Relaxed structures from a DFT study of P substituting for Cu at the metastable form of the Σ5 (310)[001] symmetric tilt grain boundary in θ-CuAl2

They can include metastable forms and reference structures, such as a clean host or a free molecule. Learned potentials proposed many of the starting structures, and made any amorphous part.

A periodic cell (64 Al, 31 Cu and 1 P atoms), relaxed in r2SCAN:
96
Lattice="12.0028 0 0 0 12.0028 0 0 0 9.5995" pbc="T T T"
Al 3.954 11.032 -0.001
Cu 6.002 -0.001 1.197
Cu 2.998 2.999 1.197
Cu 9.001 3.004 1.197
Cu 0.001 6 1.198
Cu 6.002 6 1.197
Cu 3.003 8.999 1.198
Cu 9.005 9.004 1.199
P 0.003 12.001 1.197
Al 3.951 0.964 2.396
Al 9.886 0.988 2.444
Al 0.98 2.122 2.447
Al 6.953 2.051 2.396
Al 5.051 3.959 2.398
Al 11.035 3.954 2.401
Al 2.048 5.048 2.398
Al 8.043 5.056 2.401
Al 3.96 6.946 2.402
Al 9.955 6.951 2.399
Al 6.951 8.044 2.4
Al 0.969 8.051 2.397
Al 5.051 9.952 2.399
Al 2.121 11.016 2.447
Al 8.054 11.037 2.397
Al 11.021 9.882 2.451
Cu 0 0 3.568
Cu 6.003 0.001 3.595
Cu 3.023 3.014 3.608
Cu 8.985 3.024 3.608
Cu 0.001 6.003 3.596
Cu 6.002 6.002 3.599
Cu 3.018 8.978 3.609
Cu 8.982 8.984 3.61
Al 2.046 0.947 4.795
Al 8.046 0.953 4.809
Al 5.048 2.045 4.802
Al 11.054 2.05 4.797
Al 0.949 3.956 4.81
Al 6.948 3.96 4.803
Al 9.964 5.046 4.8
Al 3.962 5.053 4.8
Al 8.043 6.946 4.803
Al 2.041 6.956 4.802
Al 5.055 8.042 4.804
Al 11.053 8.046 4.813
Al 0.948 9.954 4.795
Al 6.957 9.957 4.799
Al 3.958 11.048 4.808
Al 9.961 11.052 4.797
Cu 0.001 0 5.998
Cu 3.001 3.002 5.996
Cu 9 3.002 5.996
Cu 0.001 6.001 5.998
Cu 6.002 6.001 5.997
Cu 3.003 9 5.998
Cu 9.002 9 5.999
Cu 6.003 12.001 5.997
Al 9.958 0.949 7.2
Al 3.957 0.952 7.184
Al 0.947 2.048 7.199
Al 6.955 2.045 7.191
Al 5.053 3.961 7.192
Al 11.05 3.957 7.183
Al 2.041 5.048 7.195
Al 8.042 5.056 7.191
Al 3.961 6.945 7.192
Al 9.961 6.955 7.194
Al 0.954 8.044 7.186
Al 6.952 8.041 7.191
Al 5.049 9.957 7.192
Al 11.057 9.954 7.201
Al 8.046 11.049 7.185
Al 2.045 11.051 7.2
Cu 0.001 0 8.428
Cu 6 0 8.398
Cu 3.016 3.021 8.385
Cu 8.98 3.018 8.385
Cu -0.001 6.001 8.399
Cu 6.001 6.001 8.396
Cu 3.027 8.982 8.386
Cu 8.987 8.982 8.387
Al 2.12 0.98 9.549
Al 11.016 2.12 9.547
Al 0.988 9.875 9.545
Al 9.88 11.025 9.549
Al 8.05 0.97 9.597
Al 5.049 2.051 9.596
Al 0.965 3.951 9.595
Al 6.947 3.958 9.593
Al 3.959 5.052 9.594
Al 9.956 5.051 9.594
Al 2.046 6.952 9.594
Al 8.041 6.953 9.596
Al 5.059 8.044 9.596
Al 11.039 8.05 9.597
Al 6.954 9.953 9.598

A periodic cell (112 Al, 55 Cu and 1 P atoms), relaxed in r2SCAN with the first 24 atoms held:
168
Lattice="9.5995 0 0 -2.3999 9.4891 0 0 0 26.8257" pbc="T T T"
Al 3.6 2.923 0.104
Al 8.4 2.923 0.104
Al -1.199 8.609 0.603
Al 3.6 8.609 0.603
Al 1.2 2.203 1.254
Al 6 2.203 1.254
Cu 0.021 4.552 1.333
Cu 2.38 4.552 1.333
Cu 4.82 4.552 1.333
Cu 7.179 4.552 1.333
Al 3.6 0.436 1.421
Al 8.4 0.436 1.421
Al 1.2 6.786 1.358
Al 6 6.786 1.358
Al 1.2 6.831 25.486
Al 6 6.831 25.486
Al 1.2 3.562 25.773
Al 6 3.562 25.773
Cu 0.025 1.041 26.032
Cu 2.376 1.041 26.032
Cu 4.824 1.041 26.032
Cu 7.175 1.041 26.032
Al -1.199 5.928 26.422
Al 3.6 5.928 26.422
Al 3.591 2.869 2.878
Al 8.389 2.866 2.873
Al -1.205 6.117 2.869
Al 3.6 6.112 2.878
Cu -0.003 8.339 2.975
Cu 2.399 8.328 2.971
Cu 4.8 8.335 2.966
Cu 7.199 8.333 2.978
Al 1.192 1.004 3.53
Al 5.994 0.997 3.53
Al 1.193 4.289 3.549
Al 5.994 4.289 3.547
Al 1.185 6.749 4.611
Al 5.992 6.751 4.619
Al 3.595 0.357 4.711
Al 8.395 0.36 4.708
Cu -0.016 2.629 5.055
Cu 2.389 2.627 5.063
Cu 4.788 2.627 5.056
Cu 7.192 2.632 5.064
Al -1.219 4.886 5.279
Al 3.581 4.875 5.292
Al -1.209 8.095 5.279
Al 3.595 8.072 5.257
Al 5.99 0.975 6.547
Al 1.18 1.01 6.587
Al 1.176 4.23 6.639
Al 5.979 4.238 6.64
Cu -0.026 6.469 6.853
Cu 2.385 6.47 6.865
Cu 4.781 6.463 6.862
Cu 7.175 6.475 6.873
Al 1.176 8.708 7.142
Al 5.987 8.714 7.137
Al 3.591 2.423 7.273
Al 8.395 2.421 7.285
Al -1.228 8.085 8.41
Al 3.597 8.078 8.403
Al -1.222 4.84 8.458
Al 3.552 4.842 8.505
Cu -0.026 0.797 8.843
Cu 2.367 0.82 8.82
Cu 4.775 0.769 8.764
Cu 7.192 0.783 8.774
Al 5.991 3.034 9.01
Al 1.175 6.188 9.04
Al 1.2 3.101 9.081
Al 5.955 6.149 9.106
Al 1.14 8.679 10.293
Al 3.575 2.369 10.354
Al 8.397 2.361 10.396
Al 5.964 8.592 10.352
Cu 4.705 4.517 10.719
Cu 0.004 4.604 10.684
Cu 7.188 4.554 10.735
Al -1.345 6.887 10.714
Al 3.712 6.855 10.73
Al 5.98 0.314 10.926
Al 1.138 0.411 11.01
Al 1.238 6.441 11.705
Al 6.032 2.678 11.917
Al 5.929 5.957 12.305
P 2.289 1.907 12.591
Cu -0.045 8.362 12.627
Cu 4.784 8.367 12.632
Cu 7.146 8.354 12.64
Cu 2.351 8.467 12.641
Al 1.225 4.036 12.652
Al 3.907 3.663 12.986
Al 8.303 3.292 13.084
Al -1.172 6.277 13.29
Al 3.48 6.412 13.39
Al 8.362 0.705 14.079
Al 3.519 0.555 14.239
Al 1.119 7.064 14.562
Al 5.95 2.615 14.703
Cu 7.13 4.838 14.721
Al 5.984 7.171 14.653
Cu -0.031 4.735 14.759
Cu 2.36 4.791 14.779
Cu 4.78 4.921 14.842
Al 1.112 2.513 14.88
Al -1.28 8.828 14.921
Al 3.581 8.924 14.856
Al 3.55 3.285 16.346
Al -1.229 6.466 16.269
Al 3.537 6.56 16.272
Cu -0.069 1.058 16.447
Cu 4.745 1.092 16.384
Cu 7.132 1.089 16.395
Al 8.303 3.302 16.365
Cu 2.339 1.04 16.451
Al 1.151 8.361 16.853
Al 5.942 8.419 16.94
Al 1.154 5.12 16.987
Al 5.97 5.149 16.995
Al 1.154 2.669 18.075
Al 5.948 2.685 18.062
Al 3.531 9.082 18.125
Al -1.236 9.049 18.155
Cu -0.039 6.805 18.471
Cu 2.363 6.814 18.46
Cu 4.755 6.828 18.483
Cu 7.162 6.815 18.472
Al 3.559 1.38 18.713
Al 8.338 1.384 18.72
Al 3.569 4.579 18.724
Al 8.362 4.577 18.732
Al 1.178 8.479 19.96
Al 5.977 8.479 19.975
Al 1.169 5.25 20.092
Al 5.969 5.251 20.083
Cu -0.026 3.015 20.325
Cu 2.372 3.026 20.327
Cu 4.772 3.022 20.322
Cu 7.172 3.027 20.332
Al 1.184 0.788 20.545
Al 5.98 0.792 20.539
Al -1.223 7.082 20.694
Al 3.569 7.087 20.696
Al 3.583 1.457 21.899
Al 8.378 1.454 21.9
Al 3.585 4.679 21.904
Al 8.391 4.676 21.908
Cu -0.017 8.739 22.19
Cu 2.393 8.749 22.184
Cu 4.781 8.74 22.191
Cu 7.195 8.745 22.191
Al 1.194 6.499 22.461
Al 5.995 6.5 22.456
Al 1.188 3.352 22.579
Al 5.988 3.352 22.577
Al 1.195 0.922 23.76
Al 5.995 0.922 23.759
Al -1.203 7.265 23.877
Al 3.591 7.271 23.877
Al 3.597 2.692 24.243
Al 8.4 2.691 24.243
Cu -0.01 5.009 24.174
Cu 2.406 5.009 24.17
Cu 4.791 5.013 24.171
Cu 7.204 5.009 24.172
Al 1.194 9.144 24.345
Al 5.993 9.146 24.348

A periodic cell (112 Al and 56 Cu atoms), relaxed in r2SCAN with the first 24 atoms held:
168
Lattice="9.5995 0 0 -2.3999 9.4891 0 0 0 26.8257" pbc="T T T"
Al 3.6 2.923 0.104
Al 8.4 2.923 0.104
Al -1.199 8.609 0.603
Al 3.6 8.609 0.603
Al 1.2 2.203 1.254
Al 6 2.203 1.254
Cu 0.021 4.552 1.333
Cu 2.38 4.552 1.333
Cu 4.82 4.552 1.333
Cu 7.179 4.552 1.333
Al 3.6 0.436 1.421
Al 8.4 0.436 1.421
Al 1.2 6.786 1.358
Al 6 6.786 1.358
Al 1.2 6.831 25.486
Al 6 6.831 25.486
Al 1.2 3.562 25.773
Al 6 3.562 25.773
Cu 0.025 1.041 26.032
Cu 2.376 1.041 26.032
Cu 4.824 1.041 26.032
Cu 7.175 1.041 26.032
Al -1.199 5.928 26.422
Al 3.6 5.928 26.422
Al 3.597 2.866 2.877
Al 8.389 2.862 2.87
Al -1.201 6.107 2.874
Al 3.603 6.102 2.886
Cu 0.003 8.327 2.969
Cu 2.405 8.32 2.97
Cu 4.804 8.322 2.973
Cu 7.203 8.32 2.969
Al 1.204 0.985 3.527
Al 6.002 0.985 3.526
Al 1.198 4.277 3.547
Al 5.997 4.275 3.55
Al 1.201 6.737 4.618
Al 5.996 6.733 4.631
Al 3.605 0.339 4.708
Al 8.402 0.344 4.702
Cu -0.006 2.611 5.037
Cu 2.404 2.615 5.066
Cu 4.798 2.606 5.06
Cu 7.198 2.612 5.066
Al -1.212 4.862 5.284
Al 3.604 4.858 5.3
Al -1.2 8.048 5.264
Al 3.607 8.044 5.274
Al 1.196 0.96 6.538
Al 6.007 0.947 6.554
Al 1.185 4.214 6.628
Al 5.984 4.192 6.681
Cu -0.005 6.443 6.857
Cu 2.4 6.429 6.888
Cu 4.796 6.421 6.896
Cu 7.192 6.437 6.885
Al 1.207 8.661 7.133
Al 5.996 8.668 7.118
Al 3.609 2.399 7.287
Al 8.412 2.381 7.27
Al -1.202 4.805 8.449
Al -1.198 8.013 8.45
Al 3.604 8.025 8.445
Al 3.572 4.816 8.547
Cu -0.008 0.717 8.748
Cu 2.404 0.748 8.749
Cu 4.799 0.727 8.77
Cu 7.213 0.744 8.787
Al 1.195 3.01 9.015
Al 6.02 2.986 9.076
Al 5.979 6.101 9.144
Al 1.192 6.168 9.117
Al 5.953 8.545 10.329
Al 3.63 2.301 10.359
Al 1.189 8.592 10.351
Al 8.466 2.212 10.492
Cu 0.033 4.558 10.627
Cu 7.222 4.495 10.738
Cu 4.713 4.492 10.787
Al -1.199 6.815 10.801
Al 3.56 6.789 10.78
Al 1.225 0.386 10.879
Al 5.978 0.36 10.953
Al 1.479 3.063 11.829
Al 6.068 2.713 12.058
Al 1.192 5.92 12.239
Al 5.985 6.017 12.251
Cu 2.333 8.423 12.629
Cu 4.76 8.407 12.64
Cu 7.126 8.411 12.589
Cu -0.024 8.45 12.608
Cu 0.05 1.383 12.708
Al 8.485 3.571 12.933
Al 3.728 3.395 13.11
Al 3.555 6.436 13.413
Al -1.233 6.538 13.505
Al 3.544 0.79 14.112
Al 8.163 0.613 14.33
Cu 2.31 4.816 14.642
Al 1.157 7.191 14.637
Al 1.106 2.588 14.689
Cu 7.131 4.864 14.69
Al 5.929 7.189 14.656
Al 5.914 2.644 14.791
Cu -0.045 4.878 14.761
Cu 4.766 4.904 14.789
Al -1.269 9.05 14.82
Al 3.441 8.912 14.916
Al 3.502 3.338 16.288
Al 8.329 3.363 16.33
Al 3.542 6.54 16.273
Al -1.233 6.582 16.273
Cu 2.304 1.127 16.418
Cu 4.709 1.131 16.436
Cu -0.084 1.143 16.474
Cu 7.096 1.155 16.474
Al 1.152 5.181 16.944
Al 1.126 8.456 16.908
Al 5.922 8.475 16.924
Al 5.962 5.182 16.96
Al 1.136 2.744 18.07
Al 5.931 2.748 18.076
Al -1.265 9.121 18.156
Al 3.518 9.107 18.152
Cu 7.153 6.864 18.447
Cu 2.353 6.845 18.457
Cu -0.049 6.862 18.473
Cu 4.749 6.863 18.475
Al 3.528 1.427 18.715
Al 8.337 1.433 18.747
Al 3.562 4.609 18.701
Al 8.359 4.622 18.723
Al 1.169 8.515 19.966
Al 5.967 8.517 19.973
Al 1.161 5.29 20.08
Al 5.957 5.293 20.075
Cu -0.034 3.063 20.334
Cu 2.365 3.067 20.321
Cu 4.763 3.058 20.327
Cu 7.162 3.073 20.331
Al 1.173 0.83 20.558
Al 5.973 0.83 20.555
Al -1.234 7.122 20.686
Al 3.567 7.114 20.69
Al 3.571 1.482 21.895
Al 8.369 1.483 21.898
Al 3.585 4.707 21.907
Al 8.386 4.714 21.908
Cu -0.024 8.765 22.189
Cu 2.388 8.769 22.188
Cu 4.774 8.764 22.191
Cu 7.188 8.769 22.191
Al 1.188 6.521 22.463
Al 5.991 6.521 22.46
Al 1.184 3.37 22.578
Al 5.985 3.368 22.579
Al 1.192 0.939 23.761
Al 5.993 0.937 23.762
Al -1.206 7.284 23.877
Al 3.593 7.282 23.874
Al 3.598 2.701 24.243
Al 8.399 2.703 24.245
Cu -0.011 5.023 24.176
Cu 2.404 5.019 24.169
Cu 4.79 5.021 24.174
Cu 7.203 5.019 24.169
Al 1.189 9.149 24.346
Al 5.99 9.148 24.347

A periodic cell (112 Al, 55 Cu and 1 P atoms), relaxed in r2SCAN with the first 24 atoms held:
168
Lattice="9.5995 0 0 -2.3999 9.4891 0 0 0 26.8257" pbc="T T T"
Al 3.6 2.923 0.104
Al 8.4 2.923 0.104
Al -1.199 8.609 0.603
Al 3.6 8.609 0.603
Al 1.2 2.203 1.254
Al 6 2.203 1.254
Cu 0.021 4.552 1.333
Cu 2.38 4.552 1.333
Cu 4.82 4.552 1.333
Cu 7.179 4.552 1.333
Al 3.6 0.436 1.421
Al 8.4 0.436 1.421
Al 1.2 6.786 1.358
Al 6 6.786 1.358
Al 1.2 6.831 25.486
Al 6 6.831 25.486
Al 1.2 3.562 25.773
Al 6 3.562 25.773
Cu 0.025 1.041 26.032
Cu 2.376 1.041 26.032
Cu 4.824 1.041 26.032
Cu 7.175 1.041 26.032
Al -1.199 5.928 26.422
Al 3.6 5.928 26.422
Al 3.592 2.865 2.871
Al 8.389 2.866 2.874
Al -1.195 6.109 2.876
Al 3.598 6.11 2.875
Cu -0.001 8.33 2.966
Cu 2.399 8.327 2.979
Cu 4.796 8.332 2.974
Cu 7.197 8.322 2.973
Al 1.191 0.986 3.525
Al 5.99 0.994 3.525
Al 1.196 4.281 3.545
Al 5.992 4.282 3.549
Al 1.196 6.738 4.611
Al 5.984 6.744 4.616
Al 3.592 0.345 4.717
Al 8.395 0.351 4.708
Cu -0.016 2.613 5.052
Cu 2.39 2.612 5.052
Cu 4.783 2.618 5.053
Cu 7.186 2.615 5.057
Al -1.217 4.864 5.276
Al 3.591 4.87 5.283
Al -1.209 8.062 5.26
Al 3.595 8.084 5.278
Al 1.177 0.963 6.55
Al 5.983 0.987 6.584
Al 1.177 4.223 6.617
Al 5.982 4.213 6.642
Cu -0.023 6.439 6.849
Cu 2.384 6.457 6.863
Cu 4.785 6.473 6.867
Cu 7.178 6.458 6.871
Al 1.189 8.681 7.146
Al 5.973 8.714 7.141
Al 3.58 2.385 7.264
Al 8.374 2.377 7.269
Al 3.584 4.827 8.413
Al 8.355 4.804 8.435
Al -1.211 8.044 8.409
Al 3.58 8.046 8.452
Cu -0.025 0.743 8.796
Cu 2.381 0.746 8.766
Cu 4.768 0.764 8.823
Cu 7.165 0.797 8.858
Al 1.169 2.992 8.971
Al 5.957 3.044 9.052
Al 1.168 6.113 9.07
Al 5.964 6.252 9.095
Al 1.174 8.512 10.292
Al 3.585 2.31 10.374
Al 8.387 2.337 10.369
Al 5.954 8.702 10.395
Cu 4.752 4.62 10.644
Cu -0.037 4.496 10.703
Cu 2.365 4.495 10.655
Cu 7.185 4.577 10.71
Al -1.129 6.824 10.732
Al 3.414 6.866 10.833
Al 1.255 0.281 10.962
Al 5.87 0.303 11
Al 1.165 2.688 11.948
Al 5.886 6.427 11.895
Al 1.174 5.85 12.389
Al 5.974 3.791 12.641
Cu 0.057 8.206 12.555
Cu 4.741 8.529 12.666
Cu 7.159 8.45 12.661
P 4.911 1.643 12.805
Al 3.377 3.832 12.846
Al 8.495 3.346 13.06
Al 2.74 0.97 13.423
Al -1.333 6.354 13.352
Al 3.44 6.753 13.533
Al 8.389 0.769 14.118
Al 5.947 7.139 14.585
Cu 7.116 4.748 14.721
Cu -0.049 4.865 14.739
Cu 4.734 4.886 14.661
Cu 2.316 4.966 14.745
Al 1.036 7.236 14.677
Al 1.133 2.696 14.795
Al -1.283 8.854 14.911
Al 3.553 9.043 14.939
Al 5.925 2.594 15.028
Cu 2.376 1.114 16.302
Al 3.534 3.344 16.304
Al -1.263 6.483 16.263
Al 3.578 6.535 16.295
Cu -0.024 1.101 16.425
Al 8.378 3.325 16.372
Cu 7.18 1.093 16.482
Cu 4.764 1.111 16.568
Al 5.949 8.41 16.876
Al 5.935 5.138 16.952
Al 1.152 5.174 16.967
Al 1.172 8.474 16.952
Al 1.181 2.706 18.048
Al 5.979 2.728 18.113
Al -1.239 9.106 18.115
Al 3.584 9.086 18.199
Cu 7.165 6.836 18.441
Cu 2.367 6.838 18.466
Cu 4.771 6.827 18.475
Cu -0.042 6.854 18.466
Al 3.557 1.417 18.74
Al 8.386 1.414 18.736
Al 3.571 4.59 18.706
Al 8.373 4.602 18.731
Al 1.178 8.499 19.97
Al 5.978 8.498 19.965
Al 1.173 5.273 20.073
Al 5.977 5.275 20.09
Cu -0.013 3.047 20.327
Cu 7.183 3.049 20.341
Cu 2.381 3.051 20.324
Cu 4.78 3.054 20.349
Al 1.185 0.811 20.535
Al 5.991 0.821 20.579
Al -1.227 7.1 20.685
Al 3.581 7.108 20.692
Al 3.578 1.469 21.897
Al 8.393 1.472 21.903
Al 3.595 4.703 21.912
Al 8.392 4.7 21.907
Cu -0.018 8.754 22.183
Cu 2.395 8.755 22.195
Cu 4.786 8.753 22.194
Cu 7.197 8.759 22.187
Al 1.193 6.51 22.459
Al 5.995 6.514 22.464
Al 1.19 3.365 22.574
Al 5.991 3.368 22.587
Al 1.197 0.932 23.759
Al 5.996 0.93 23.761
Al -1.199 7.282 23.88
Al 3.599 7.277 23.882
Al 3.605 2.699 24.244
Al 8.401 2.7 24.246
Cu -0.008 5.017 24.176
Cu 2.405 5.014 24.167
Cu 4.79 5.02 24.181
Cu 7.207 5.02 24.169
Al 1.192 9.148 24.347
Al 5.995 9.146 24.347

A periodic cell (112 Al, 55 Cu and 1 P atoms), relaxed in r2SCAN with the first 24 atoms held:
168
Lattice="9.5995 0 0 -2.3999 9.4891 0 0 0 26.8257" pbc="T T T"
Al 3.6 2.923 0.104
Al 8.4 2.923 0.104
Al -1.199 8.609 0.603
Al 3.6 8.609 0.603
Al 1.2 2.203 1.254
Al 6 2.203 1.254
Cu 0.021 4.552 1.333
Cu 2.38 4.552 1.333
Cu 4.82 4.552 1.333
Cu 7.179 4.552 1.333
Al 3.6 0.436 1.421
Al 8.4 0.436 1.421
Al 1.2 6.786 1.358
Al 6 6.786 1.358
Al 1.2 6.831 25.486
Al 6 6.831 25.486
Al 1.2 3.562 25.773
Al 6 3.562 25.773
Cu 0.025 1.041 26.032
Cu 2.376 1.041 26.032
Cu 4.824 1.041 26.032
Cu 7.175 1.041 26.032
Al -1.199 5.928 26.422
Al 3.6 5.928 26.422
Al 3.595 2.861 2.87
Al 8.395 2.86 2.87
Al -1.202 6.101 2.88
Al 3.599 6.1 2.879
Cu 0.003 8.318 2.969
Cu 2.404 8.318 2.967
Cu 4.803 8.317 2.969
Cu 7.202 8.317 2.972
Al 1.2 0.976 3.52
Al 6.003 0.976 3.521
Al 1.2 4.265 3.545
Al 6 4.27 3.548
Al 1.201 6.729 4.616
Al 6.004 6.726 4.624
Al 3.599 0.331 4.702
Al 8.401 0.33 4.71
Cu 2.399 2.596 5.049
Cu 4.796 2.597 5.048
Cu -0.005 2.599 5.053
Cu 7.2 2.598 5.052
Al -1.204 4.849 5.281
Al 3.599 4.844 5.284
Al -1.196 8.036 5.273
Al 3.603 8.042 5.266
Al 1.189 0.938 6.547
Al 6 0.939 6.544
Al 1.196 4.183 6.647
Al 5.999 4.184 6.646
Cu -0.004 6.408 6.876
Cu 2.396 6.427 6.86
Cu 4.797 6.424 6.872
Cu 7.195 6.413 6.886
Al 1.192 8.651 7.117
Al 5.999 8.652 7.127
Al 3.594 2.357 7.256
Al 8.395 2.36 7.274
Al 3.596 4.792 8.424
Al 8.379 4.773 8.469
Al -1.21 7.992 8.456
Al 3.596 7.995 8.457
Cu -0.012 0.707 8.785
Cu 2.396 0.715 8.759
Cu 4.793 0.716 8.76
Cu 7.202 0.713 8.772
Al 1.171 2.952 9.043
Al 6.004 2.965 9.04
Al 1.181 6.121 9.102
Al 5.994 6.152 9.129
Al 1.207 8.549 10.283
Al 3.578 2.29 10.36
Al 6.017 8.564 10.369
Al 8.378 2.214 10.462
Cu -0.036 4.479 10.728
Cu 2.372 4.52 10.651
Cu 4.782 4.523 10.672
Cu 7.191 4.492 10.743
Al -1.219 6.782 10.815
Al 3.598 6.79 10.831
Al 6.002 0.371 10.941
Al 1.235 0.394 10.962
Al 5.95 2.745 12.073
Al 1.206 2.759 12.078
Al 1.197 5.872 12.389
Al 5.974 5.938 12.357
Cu 0.03 8.323 12.504
Cu 2.398 8.334 12.537
Cu 4.846 8.448 12.617
Al 3.804 1.057 12.746
Cu 7.196 8.518 12.661
Al 3.575 3.868 12.839
Al 8.375 3.574 13.012
Al -1.234 6.588 13.523
Al 3.612 6.604 13.579
Al 8.409 0.892 14.083
Cu 7.143 4.951 14.749
Al 1.178 7.322 14.659
Al 5.976 7.295 14.685
Al 5.995 2.702 14.77
Al 1.055 2.753 14.816
Cu 4.779 4.909 14.785
Cu -0.023 4.983 14.766
Cu 2.336 4.968 14.752
Al 3.529 9.095 14.792
P 2.954 1.239 14.945
Al -1.215 9.064 14.927
Al 3.506 3.389 16.337
Al 8.34 3.384 16.323
Al 3.566 6.647 16.305
Al -1.219 6.661 16.311
Cu 7.091 1.165 16.4
Cu -0.046 1.191 16.451
Cu 4.663 1.183 16.459
Al 5.963 8.533 16.949
Al 1.152 5.21 16.982
Al 5.962 5.219 16.99
Al 1.124 8.522 16.967
Al 1.146 2.725 18.083
Al 5.914 2.769 18.07
Al -1.246 9.184 18.121
Al 3.527 9.152 18.138
Cu -0.038 6.893 18.501
Cu 2.369 6.862 18.479
Cu 4.769 6.903 18.485
Cu 7.169 6.88 18.481
Al 3.531 1.466 18.726
Al 8.329 1.47 18.705
Al 8.378 4.632 18.714
Al 3.584 4.645 18.757
Al 1.189 8.537 19.975
Al 5.991 8.571 19.96
Al 1.169 5.296 20.085
Al 5.984 5.319 20.099
Cu -0.029 3.076 20.337
Cu 2.372 3.088 20.349
Cu 4.774 3.085 20.343
Cu 7.171 3.091 20.33
Al 5.973 0.85 20.541
Al 1.178 0.852 20.562
Al -1.23 7.143 20.698
Al 3.59 7.125 20.699
Al 3.583 1.493 21.895
Al 8.373 1.503 21.899
Al 3.597 4.719 21.925
Al 8.39 4.723 21.912
Cu -0.017 8.78 22.187
Cu 2.399 8.779 22.191
Cu 4.782 8.784 22.178
Cu 7.192 8.79 22.195
Al 1.194 6.535 22.468
Al 5.998 6.543 22.479
Al 1.183 3.38 22.587
Al 5.988 3.378 22.582
Al 1.193 0.947 23.763
Al 5.994 0.946 23.763
Al -1.209 7.3 23.882
Al 3.601 7.295 23.88
Al 3.601 2.706 24.247
Al 8.4 2.709 24.249
Cu -0.009 5.032 24.173
Cu 2.406 5.025 24.176
Cu 4.792 5.029 24.18
Cu 7.207 5.025 24.175
Al 5.989 9.15 24.347
Al 1.195 9.152 24.346

A periodic cell (112 Al, 55 Cu and 1 P atoms), relaxed in r2SCAN with the first 24 atoms held:
168
Lattice="9.5995 0 0 -2.3999 9.4891 0 0 0 26.8257" pbc="T T T"
Al 3.6 2.923 0.104
Al 8.4 2.923 0.104
Al -1.199 8.609 0.603
Al 3.6 8.609 0.603
Al 1.2 2.203 1.254
Al 6 2.203 1.254
Cu 0.021 4.552 1.333
Cu 2.38 4.552 1.333
Cu 4.82 4.552 1.333
Cu 7.179 4.552 1.333
Al 3.6 0.436 1.421
Al 8.4 0.436 1.421
Al 1.2 6.786 1.358
Al 6 6.786 1.358
Al 1.2 6.831 25.486
Al 6 6.831 25.486
Al 1.2 3.562 25.773
Al 6 3.562 25.773
Cu 0.025 1.041 26.032
Cu 2.376 1.041 26.032
Cu 4.824 1.041 26.032
Cu 7.175 1.041 26.032
Al -1.199 5.928 26.422
Al 3.6 5.928 26.422
Al 3.589 2.86 2.87
Al 8.383 2.862 2.872
Al -1.203 6.095 2.886
Al 3.597 6.097 2.883
Cu -0.007 8.316 2.969
Cu 2.393 8.312 2.974
Cu 4.793 8.316 2.973
Cu 7.192 8.309 2.974
Al 1.181 0.971 3.52
Al 5.981 0.976 3.52
Al 1.189 4.264 3.548
Al 5.988 4.264 3.551
Al 1.183 6.716 4.624
Al 5.978 6.716 4.632
Al 3.584 0.325 4.707
Al 8.382 0.325 4.711
Cu 2.379 2.591 5.047
Cu -0.028 2.595 5.052
Cu 4.773 2.596 5.059
Cu 7.176 2.588 5.058
Al 3.578 4.842 5.291
Al 8.371 4.837 5.292
Al -1.217 8.02 5.27
Al 3.581 8.023 5.276
Al 1.163 0.932 6.532
Al 5.962 0.93 6.543
Al 1.171 4.174 6.646
Al 5.971 4.171 6.666
Cu -0.033 6.397 6.883
Cu 2.367 6.403 6.882
Cu 4.766 6.401 6.903
Cu 7.165 6.408 6.893
Al 1.165 8.635 7.123
Al 5.953 8.641 7.127
Al 3.559 2.371 7.272
Al 8.362 2.365 7.272
Al -1.238 7.996 8.438
Al 3.562 4.776 8.498
Al 8.345 4.769 8.492
Al 3.549 7.996 8.453
Cu 2.365 0.711 8.739
Cu -0.054 0.706 8.752
Cu 4.75 0.718 8.76
Cu 7.155 0.719 8.774
Al 1.137 2.95 9.03
Al 5.941 2.98 9.074
Al 1.155 6.099 9.123
Al 5.959 6.123 9.136
Al 1.174 8.54 10.321
Al 5.961 8.585 10.319
Al 3.533 2.2 10.433
Al 8.33 2.207 10.463
Cu 2.334 4.441 10.719
Cu -0.067 4.458 10.752
Cu 4.72 4.515 10.825
Cu 7.149 4.485 10.787
Al -1.126 6.803 10.774
Al 3.439 6.795 10.797
Al 1.195 0.333 10.888
Al 5.938 0.365 10.942
Al 1.091 2.629 12.05
Al 5.994 6.327 11.954
Al 5.894 2.688 12.063
Al 1.19 5.844 12.401
Cu 0.007 8.414 12.604
Cu 2.352 8.4 12.612
Cu 4.792 8.473 12.625
Cu 7.179 8.541 12.609
Al 3.468 3.523 12.963
Al 8.314 3.531 13.037
Al -1.273 6.504 13.436
Al 3.651 6.49 13.479
Al 3.589 0.858 13.997
Al 8.405 0.877 14.034
Al 6.032 7.342 14.586
Al 6.047 2.6 14.701
Cu -0.039 4.933 14.748
Cu 2.336 4.938 14.747
Al 1.181 7.258 14.658
Al 1.187 2.701 14.756
Cu 7.124 4.933 14.817
Al -1.2 9.043 14.823
Al 3.578 9.009 14.827
P 4.848 4.873 14.911
Al 8.383 3.388 16.338
Al -1.221 6.654 16.272
Al 3.561 6.682 16.303
Cu 2.382 1.147 16.381
Cu 7.19 1.141 16.39
Cu -0.013 1.171 16.395
Cu 4.785 1.192 16.361
Al 3.494 3.364 16.387
Al 1.191 8.508 16.923
Al 5.995 8.485 16.92
Al 1.188 5.208 16.973
Al 6.048 5.221 17.113
Al 5.978 2.743 18.055
Al 1.168 2.756 18.071
Al -1.21 9.161 18.13
Al 3.589 9.168 18.137
Cu -0.002 6.896 18.472
Cu 2.392 6.903 18.485
Cu 4.792 6.901 18.473
Cu 7.211 6.917 18.495
Al 3.583 1.45 18.701
Al 8.385 1.466 18.701
Al 8.41 4.646 18.73
Al 3.599 4.659 18.723
Al 1.199 8.56 19.968
Al 6.002 8.567 19.967
Al 1.198 5.314 20.076
Al 5.999 5.323 20.102
Cu -0.006 3.084 20.327
Cu 2.396 3.092 20.318
Cu 4.793 3.082 20.317
Cu 7.191 3.088 20.324
Al 1.2 0.853 20.547
Al 5.999 0.851 20.548
Al -1.197 7.139 20.702
Al 3.599 7.136 20.696
Al 3.6 1.502 21.888
Al 8.4 1.508 21.897
Al 3.602 4.725 21.912
Al 8.4 4.724 21.911
Cu -0.003 8.787 22.182
Cu 2.409 8.787 22.189
Cu 4.796 8.789 22.181
Cu 7.209 8.792 22.191
Al 1.205 6.537 22.466
Al 6.001 6.547 22.476
Al 1.195 3.383 22.574
Al 5.998 3.381 22.576
Al 1.203 0.952 23.76
Al 6.002 0.95 23.761
Al -1.195 7.298 23.875
Al 3.606 7.297 23.876
Al 3.605 2.71 24.242
Al 8.403 2.715 24.246
Cu -0.004 5.032 24.172
Cu 2.409 5.028 24.171
Cu 4.795 5.031 24.171
Cu 7.209 5.03 24.17
Al 1.201 9.152 24.344
Al 5.999 9.152 24.345
